Relaxed surfaces of ScAl13As14 (R3)

Miller indices refer to the conventional cell with roughly a = 10.6 Å, c = 19.7 Å. A slab's termination, or an adsorbate's site, needn't be the most stable one. Unless it was free, the lattice is the bulk crystal's, which may come from another functional.

A (12-38) slab (52 Al, 56 As and 4 Sc atoms), relaxed in RPBE with the first 56 atoms held:
112
Lattice="14.2145 0 0 -2.3678 23.4523 0 0 0 21.2685" pbc="T T F"
As 12.004 5.99 6.127
As 7.194 12.596 6.064
As 0.235 12.68 6.132
As 9.679 19.445 6.14
As 7.271 22.748 6.12
As 0.141 2.647 6.151
As 7.28 2.631 6.195
As 4.924 5.986 6.163
As 2.549 9.336 6.159
As 9.663 9.342 6.161
As 4.953 16.025 6.155
As 12.026 16.047 6.166
As 2.593 19.34 6.203
As 0.134 22.803 6.195
Sc 0.124 20.196 6.418
Al 0.359 0.305 6.825
Al 12.213 3.641 6.84
Al 2.756 6.964 6.814
Al 9.876 6.984 6.823
Al 7.49 10.291 6.823
Al 5.128 13.666 6.804
Al 12.317 13.676 6.833
Al 2.809 17.005 6.824
Al 9.892 17.101 6.841
Al 7.502 20.405 6.831
Al 7.492 0.266 6.859
Al 5.13 3.631 6.857
Al 0.403 10.323 6.851
As 1.127 5.816 8.252
As 8.315 5.86 8.341
Al 5.957 6.698 8.349
Al 13.011 6.689 8.323
Al 3.554 10.084 8.344
As 3.563 12.586 8.344
Al 1.188 13.403 8.349
As 1.182 15.915 8.328
Al 8.286 23.441 8.322
Al 3.555 0.038 8.355
As 3.541 2.537 8.38
As 10.657 2.503 8.361
Al 1.166 3.327 8.35
Al 8.289 3.345 8.39
As 5.913 9.213 8.361
As 13.049 9.19 8.378
Al 10.697 10.037 8.353
As 10.782 12.525 8.358
Sc 8.29 13.399 8.359
As 8.288 16.041 8.353
Al -1.199 16.726 8.375
Al 5.906 16.771 8.369
As 5.925 19.265 8.352
Al 3.572 20.092 8.377
Al 10.634 20.101 8.378
As 3.523 22.594 8.351
As 10.661 22.615 8.366
As -1.247 19.219 8.465
As -0.039 2.472 10.408
As 7.098 2.484 10.446
As 4.811 5.818 10.409
As 11.811 5.834 10.369
As 9.459 9.21 10.399
As 2.361 9.309 10.419
As -0.013 12.56 10.416
As 4.724 15.915 10.421
As 11.82 15.879 10.426
As 2.354 19.245 10.415
As 9.452 19.275 10.449
As -0.014 22.604 10.399
As 7.083 22.598 10.366
Al 4.716 3.306 10.511
Al 11.793 3.305 10.499
Al 9.444 6.685 10.475
Al -0.045 10.042 10.511
Al 7.062 10.005 10.511
As 7.033 12.517 10.541
Al 4.679 13.391 10.514
Al 11.825 13.368 10.526
Al 2.33 16.722 10.476
Al 9.451 16.758 10.507
Al -0.027 20.08 10.519
Al 7.06 20.088 10.48
Al 4.704 23.402 10.464
Al 11.801 23.408 10.507
Sc 2.293 6.652 10.574
Al -0.814 16.993 11.94
Al 3.903 0.253 11.954
Al 1.483 3.539 12.002
Al 8.64 3.657 11.971
Al 13.306 6.908 11.986
Al 6.313 6.961 11.956
Al 11.013 10.296 11.958
Al 3.929 10.373 11.965
Al 8.639 13.645 12.006
Al 1.542 13.656 11.962
Al 6.295 17.019 11.958
Al 11.078 20.325 11.977
Al 3.909 20.354 11.953
Sc 10.765 0.069 12.45
As 3.672 2.6 12.678
As 10.762 2.683 12.665
As 8.458 6.005 12.677
As 6.041 9.299 12.68
As 13.148 9.284 12.669
As 10.796 12.645 12.686
As 3.684 12.709 12.709
As 1.327 16.008 12.652
As 8.433 16.018 12.674
As -1.011 19.326 12.7
As 6.058 19.377 12.664
As 10.863 22.648 12.673
As 3.694 22.709 12.652
As 1.132 5.828 12.816

A (12-38) slab with H added as an adsorbate (52 Al, 56 As, 1 H and 4 Sc atoms), relaxed in RPBE with the first 56 atoms held:
113
Lattice="14.2145 0 0 -2.3678 23.4523 0 0 0 21.2685" pbc="T T F"
As 1.254 5.908 6.065
As 8.515 6.026 6.141
As 6.081 9.329 6.15
As 3.723 12.737 6.119
As -0.984 19.35 6.129
As 3.742 2.642 6.166
As 10.817 2.699 6.2
As 13.196 9.344 6.156
As 10.832 12.675 6.156
As 1.356 16.036 6.195
As 8.475 16.044 6.168
As 6.095 19.396 6.158
As 3.744 22.74 6.176
As 10.898 22.694 6.195
Sc 10.799 0.089 6.424
Al 3.951 0.286 6.841
Al 1.563 3.597 6.822
Al 8.689 3.676 6.834
Al 6.367 6.984 6.831
Al 13.397 6.975 6.81
Al 11.042 10.321 6.85
Al 3.958 10.397 6.834
Al 1.573 13.678 6.842
Al 8.67 13.668 6.812
Al 6.325 17.034 6.839
Al 3.944 20.378 6.846
Al 11.108 20.362 6.834
Al -0.795 17.013 6.873
As 7.125 2.49 8.338
Al 7.092 10.025 8.342
Al -0.018 10.071 8.348
As 7.044 12.518 8.252
Al 4.711 13.4 8.339
Al 11.863 13.391 8.34
As 9.464 19.289 8.337
Al -0.002 20.096 8.327
As -0.01 2.512 8.356
Al 4.774 3.336 8.363
Al 11.845 3.383 8.373
As 4.859 5.824 8.358
As 11.854 5.885 8.373
Sc 2.366 6.698 8.357
Al 9.479 6.702 8.367
As 9.473 9.214 8.389
As 2.364 9.34 8.363
As 0.002 12.564 8.365
As 4.738 15.914 8.35
As 11.814 15.893 8.366
Al 2.363 16.74 8.395
Al 9.479 16.79 8.362
As 2.366 19.255 8.356
Al 7.089 20.078 8.366
As 0.024 22.611 8.375
Al -2.334 23.449 8.367
Al 4.72 23.441 8.394
As 7.05 22.567 8.465
Al -1.119 16.801 10.343
As 10.637 2.518 10.411
As 3.52 2.627 10.404
As 8.279 5.851 10.413
As 5.896 9.178 10.392
As 13.032 9.193 10.419
As 3.54 12.538 10.397
As 10.738 12.481 10.399
As 8.28 15.971 10.418
As 6.002 19.201 10.425
As -1.2 19.277 10.427
Al 10.648 20.116 10.444
As 3.463 22.577 10.445
As 10.657 22.631 10.419
Al 10.632 -0.001 10.514
Al 3.481 0.168 10.532
Al 1.083 3.335 10.527
Al 8.251 3.326 10.483
As 1.102 5.83 10.538
Al 5.892 6.661 10.516
Al 12.959 6.669 10.545
Al 3.514 10.009 10.521
Al 10.626 9.96 10.532
Al 1.165 13.356 10.491
As 1.212 15.892 10.469
Al 5.865 16.681 10.511
Al 3.669 20.01 10.501
Sc 8.198 13.292 10.601
Sc 0.805 20.696 11.386
Al 12.181 3.653 11.95
Al 2.76 6.951 11.948
Al 0.423 10.255 11.941
Al 12.36 13.402 11.924
Al 0.353 0.326 11.974
Al 7.433 0.254 11.955
Al 5.116 3.65 11.967
Al 9.828 6.952 11.963
Al 7.45 10.244 11.961
Al 5.076 13.586 11.988
Al 2.839 17.013 11.966
Al 9.653 17.211 11.964
Al 7.475 20.423 11.971
As 11.769 15.852 12.308
As 0.077 2.641 12.705
As 7.235 2.604 12.656
As 4.897 5.975 12.706
As 11.939 5.976 12.722
As 2.537 9.29 12.707
As 9.596 9.285 12.704
As 0.273 12.611 12.737
As 4.919 15.941 12.697
As 2.662 19.319 12.665
As 9.665 19.506 12.709
As 7.222 22.75 12.694
As 0.119 22.874 12.681
As 7.07 12.492 12.864
H 12.553 16.411 13.49

A (12-38) slab with H added as an adsorbate (52 Al, 56 As, 1 H and 4 Sc atoms), relaxed in RPBE with the first 56 atoms held:
113
Lattice="14.2145 0 0 -2.3678 23.4523 0 0 0 21.2685" pbc="T T F"
As 1.254 5.908 6.065
As 8.515 6.026 6.141
As 6.081 9.329 6.15
As 3.723 12.737 6.119
As -0.984 19.35 6.129
As 3.742 2.642 6.166
As 10.817 2.699 6.2
As 13.196 9.344 6.156
As 10.832 12.675 6.156
As 1.356 16.036 6.195
As 8.475 16.044 6.168
As 6.095 19.396 6.158
As 3.744 22.74 6.176
As 10.898 22.694 6.195
Sc 10.799 0.089 6.424
Al 3.951 0.286 6.841
Al 1.563 3.597 6.822
Al 8.689 3.676 6.834
Al 6.367 6.984 6.831
Al 13.397 6.975 6.81
Al 11.042 10.321 6.85
Al 3.958 10.397 6.834
Al 1.573 13.678 6.842
Al 8.67 13.668 6.812
Al 6.325 17.034 6.839
Al 3.944 20.378 6.846
Al 11.108 20.362 6.834
Al -0.795 17.013 6.873
As 7.125 2.49 8.338
Al 7.092 10.025 8.342
Al -0.018 10.071 8.348
As 7.044 12.518 8.252
Al 4.711 13.4 8.339
Al 11.863 13.391 8.34
As 9.464 19.289 8.337
Al -0.002 20.096 8.327
As -0.01 2.512 8.356
Al 4.774 3.336 8.363
Al 11.845 3.383 8.373
As 4.859 5.824 8.358
As 11.854 5.885 8.373
Sc 2.366 6.698 8.357
Al 9.479 6.702 8.367
As 9.473 9.214 8.389
As 2.364 9.34 8.363
As 0.002 12.564 8.365
As 4.738 15.914 8.35
As 11.814 15.893 8.366
Al 2.363 16.74 8.395
Al 9.479 16.79 8.362
As 2.366 19.255 8.356
Al 7.089 20.078 8.366
As 0.024 22.611 8.375
Al -2.334 23.449 8.367
Al 4.72 23.441 8.394
As 7.05 22.567 8.465
As 3.531 2.501 10.402
As 10.646 2.508 10.412
As 8.254 5.822 10.385
As 5.858 9.165 10.369
As 13.061 9.178 10.441
Al 10.729 10.068 10.406
As 3.538 12.55 10.399
As 10.741 12.552 10.449
As 1.167 15.9 10.441
As 8.282 15.985 10.428
As 5.899 19.248 10.425
As -1.208 19.252 10.36
As 3.512 22.606 10.45
As 10.651 22.606 10.404
Al 1.127 3.293 10.518
Al 8.248 3.289 10.482
As 1.108 5.801 10.539
Al 5.849 6.638 10.542
Al 12.974 6.648 10.532
Al 3.48 10.023 10.523
Al 1.157 13.375 10.497
Al -1.226 16.741 10.464
Al 5.873 16.731 10.505
Al 3.506 20.08 10.499
Al 10.633 20.081 10.457
Al 1.133 23.425 10.527
Al 8.268 23.43 10.516
Sc 8.187 13.325 10.593
Al 5.094 3.595 11.943
Al 12.226 3.585 11.947
Al 2.756 6.963 11.927
Al 12.321 13.687 11.946
Al 9.861 17.071 11.945
Al 7.472 20.379 11.946
Al 0.327 0.264 11.984
Al 7.479 0.251 11.954
Al 9.863 6.679 11.977
Al 0.42 10.326 11.952
Al 7.213 10.402 11.957
Al 5.021 13.647 12.008
Al 2.766 16.986 11.969
As 9.354 9.117 12.339
Sc 0.093 20.168 12.458
As 0.12 2.592 12.706
As 7.241 2.606 12.66
As 4.865 5.927 12.708
As 2.518 9.3 12.707
As 0.208 12.667 12.706
As 4.888 15.997 12.695
As 11.999 16.042 12.655
As 2.562 19.309 12.661
As 9.643 19.413 12.663
As 7.253 22.72 12.696
As 0.092 22.778 12.684
As 12.011 5.922 12.755
As 7.035 12.59 12.929
H 10.093 9.627 13.568

A (12-38) slab with H added as an adsorbate (52 Al, 56 As, 1 H and 4 Sc atoms, net moment 0.7 μB), relaxed in RPBE with the first 56 atoms held:
113
Lattice="14.2145 0 0 -2.3678 23.4523 0 0 0 21.2685" pbc="T T F"
As 12.004 5.99 6.127
As 7.194 12.596 6.064
As 0.235 12.68 6.132
As 9.679 19.445 6.14
As 7.271 22.748 6.12
As 0.141 2.647 6.151
As 7.28 2.631 6.195
As 4.924 5.986 6.163
As 2.549 9.336 6.159
As 9.663 9.342 6.161
As 4.953 16.025 6.155
As 12.026 16.047 6.166
As 2.593 19.34 6.203
As 0.134 22.803 6.195
Sc 0.124 20.196 6.418
Al 0.359 0.305 6.825
Al 12.213 3.641 6.84
Al 2.756 6.964 6.814
Al 9.876 6.984 6.823
Al 7.49 10.291 6.823
Al 5.128 13.666 6.804
Al 12.317 13.676 6.833
Al 2.809 17.005 6.824
Al 9.892 17.101 6.841
Al 7.502 20.405 6.831
Al 7.492 0.266 6.859
Al 5.13 3.631 6.857
Al 0.403 10.323 6.851
As 1.127 5.816 8.252
As 8.315 5.86 8.341
Al 5.957 6.698 8.349
Al 13.011 6.689 8.323
Al 3.554 10.084 8.344
As 3.563 12.586 8.344
Al 1.188 13.403 8.349
As 1.182 15.915 8.328
Al 8.286 23.441 8.322
Al 3.555 0.038 8.355
As 3.541 2.537 8.38
As 10.657 2.503 8.361
Al 1.166 3.327 8.35
Al 8.289 3.345 8.39
As 5.913 9.213 8.361
As 13.049 9.19 8.378
Al 10.697 10.037 8.353
As 10.782 12.525 8.358
Sc 8.29 13.399 8.359
As 8.288 16.041 8.353
Al -1.199 16.726 8.375
Al 5.906 16.771 8.369
As 5.925 19.265 8.352
Al 3.572 20.092 8.377
Al 10.634 20.101 8.378
As 3.523 22.594 8.351
As 10.661 22.615 8.366
As -1.247 19.219 8.465
Al 7.182 0.036 10.334
As -0.079 2.452 10.405
As 4.798 5.825 10.415
As 11.809 5.963 10.377
As 9.453 9.241 10.401
As 2.359 9.305 10.415
As -0.014 12.568 10.407
As 4.728 15.899 10.414
As 11.821 15.875 10.42
As 2.348 19.194 10.387
As 0.065 22.544 10.376
As 7.114 22.583 10.424
As 7.105 2.532 10.472
Al 4.7 3.326 10.513
Al 11.779 3.501 10.504
Al 9.408 6.728 10.483
Al -0.044 10.047 10.513
Al 7.048 10.012 10.519
As 7.027 12.517 10.53
Al 4.671 13.369 10.522
Al 11.812 13.358 10.529
Al 2.321 16.662 10.484
Al 9.447 16.741 10.513
As 9.475 19.272 10.452
Al 7.084 20.071 10.476
Al -2.271 23.343 10.5
Sc 2.27 6.648 10.589
Al -0.045 20 10.557
Sc 11.465 0.573 11.381
Al 3.934 10.382 11.947
Al 1.555 13.646 11.949
Al -0.799 16.97 11.929
Al 6.336 16.96 11.936
Al 3.976 20.086 11.945
Al 3.716 0.384 11.982
Al 1.428 3.601 11.984
Al 8.705 3.72 11.957
Al 6.304 6.984 11.953
Al 13.333 6.983 12.011
Al 11.027 10.32 11.951
Al 8.671 13.642 11.952
Al 11.118 20.353 11.954
As 3.491 22.543 12.308
As 3.631 2.68 12.721
As 10.808 2.768 12.672
As 8.447 6.046 12.687
As 6.034 9.309 12.691
As 13.161 9.341 12.696
As 10.801 12.649 12.699
As 3.683 12.705 12.722
As 1.329 15.989 12.669
As 8.456 15.994 12.686
As -1.012 19.293 12.73
As 6.137 19.318 12.701
As 10.957 22.664 12.668
As 1.109 5.848 12.865
H 4.268 23.07 13.507

A (12-38) slab with H added as an adsorbate (52 Al, 56 As, 1 H and 4 Sc atoms, net moment 0.2 μB), relaxed in RPBE with the first 56 atoms held:
113
Lattice="14.2145 0 0 -2.3678 23.4523 0 0 0 21.2685" pbc="T T F"
As 12.004 5.99 6.127
As 7.194 12.596 6.064
As 0.235 12.68 6.132
As 9.679 19.445 6.14
As 7.271 22.748 6.12
As 0.141 2.647 6.151
As 7.28 2.631 6.195
As 4.924 5.986 6.163
As 2.549 9.336 6.159
As 9.663 9.342 6.161
As 4.953 16.025 6.155
As 12.026 16.047 6.166
As 2.593 19.34 6.203
As 0.134 22.803 6.195
Sc 0.124 20.196 6.418
Al 0.359 0.305 6.825
Al 12.213 3.641 6.84
Al 2.756 6.964 6.814
Al 9.876 6.984 6.823
Al 7.49 10.291 6.823
Al 5.128 13.666 6.804
Al 12.317 13.676 6.833
Al 2.809 17.005 6.824
Al 9.892 17.101 6.841
Al 7.502 20.405 6.831
Al 7.492 0.266 6.859
Al 5.13 3.631 6.857
Al 0.403 10.323 6.851
As 1.127 5.816 8.252
As 8.315 5.86 8.341
Al 5.957 6.698 8.349
Al 13.011 6.689 8.323
Al 3.554 10.084 8.344
As 3.563 12.586 8.344
Al 1.188 13.403 8.349
As 1.182 15.915 8.328
Al 8.286 23.441 8.322
Al 3.555 0.038 8.355
As 3.541 2.537 8.38
As 10.657 2.503 8.361
Al 1.166 3.327 8.35
Al 8.289 3.345 8.39
As 5.913 9.213 8.361
As 13.049 9.19 8.378
Al 10.697 10.037 8.353
As 10.782 12.525 8.358
Sc 8.29 13.399 8.359
As 8.288 16.041 8.353
Al -1.199 16.726 8.375
Al 5.906 16.771 8.369
As 5.925 19.265 8.352
Al 3.572 20.092 8.377
Al 10.634 20.101 8.378
As 3.523 22.594 8.351
As 10.661 22.615 8.366
As -1.247 19.219 8.465
As -0.04 2.478 10.415
As 7.1 2.49 10.446
As 4.808 5.823 10.409
As 11.814 5.842 10.372
As 9.46 9.217 10.398
As 2.367 9.319 10.42
As -0.014 12.568 10.411
As 11.789 15.839 10.392
As 4.726 15.905 10.421
As 2.387 19.225 10.435
As 9.41 19.257 10.413
Al 0.067 20.14 10.386
As -0.007 22.634 10.418
As 7.086 22.6 10.364
Al 4.718 3.316 10.51
Al 11.789 3.317 10.498
Al 9.445 6.694 10.473
Al -0.044 10.04 10.515
Al 7.056 10.003 10.514
As 7.023 12.511 10.524
Al 11.794 13.318 10.532
Al 4.669 13.369 10.523
Al 2.328 16.692 10.476
Al 9.404 16.714 10.538
Al 7.02 20.091 10.483
Al 4.707 23.41 10.465
Al 11.795 23.42 10.5
Sc 2.289 6.663 10.572
Al 3.961 10.372 11.947
Al 1.586 13.601 11.949
Al 8.67 13.649 11.928
Al -0.749 16.729 11.898
Al 6.308 17.014 11.943
Al 3.948 20.373 11.945
Al 3.935 0.281 11.959
Al 1.492 3.556 12.001
Al 8.636 3.679 11.968
Al 13.317 6.92 11.982
Al 6.316 6.968 11.952
Al 11.025 10.298 11.951
Al 10.855 20.46 11.955
As -1.247 19.156 12.334
Sc 10.782 0.125 12.416
As 3.68 2.614 12.685
As 10.759 2.718 12.677
As 8.459 6.018 12.678
As 6.055 9.294 12.692
As 13.155 9.289 12.676
As 10.786 12.631 12.704
As 3.708 12.691 12.738
As 1.391 15.956 12.701
As 8.415 15.996 12.702
As 6.066 19.366 12.68
As 3.708 22.717 12.662
As 10.915 22.718 12.744
As 1.138 5.833 12.824
H -0.532 19.664 13.579
